Computed properties of Sc2Zn2CP2 (P-6m2)

This crystal was built from Sc2Cd2CP2 (P-6m2; itself a randomly generated crystal) by replacing Cd by Zn.

The geometry is from PBE (Quantum ESPRESSO, 45 Ry cutoff) under symmetry constraints. Values from the machine-learned potential PET-OMAD-S follow a separate relaxation.

Computing times, on virtual CPUs of a shared server
Method | k-points | One run
PBE (Quantum ESPRESSO) | 11×11×4 | 1.9 min on 4 CPUs
PET-OMAD-S | n/a | under 1 s on 1 CPU
One run is the wall time to compute the 7-atom cell from scratch, at fixed geometry with those k-points, plus any analysis of its bands, orbitals and charges, which differs between methods.

The density of states is a broadened average over interpolated bands, and can be 20% or more from the value at the Fermi level itself. The formation energy's elemental references include diamond-cubic C and orthorhombic P.

The crystal is hexagonal (P-6m2). Its primitive cell in POSCAR format:
Sc2Zn2CP2
1.0
3.8028 0 0
-1.9014 3.2934 0
0 0 9.5498
C P Sc Zn
1 2 2 2
Direct
0.6667 0.3333 0
0.3333 0.6667 0.679
0.3333 0.6667 0.321
0.6667 0.3333 0.5
0.3333 0.6667 0
0.6667 0.3333 0.2069
0.6667 0.3333 0.7931

Formation energy (eV/atom): PBE gives −0.526, PET-OMAD-S gives −0.534
Volume per atom (Å³): PBE gives 17.09, PET-OMAD-S gives 16.55
Bulk modulus (GPa): PET-OMAD-S gives 98
Density of states at E_F (states/eV per atom): PBE gives 0.20

It has no band gap in PBE.

At 0 K, PET-OMAD-S finds no imaginary vibration in a supercell of 28 atoms.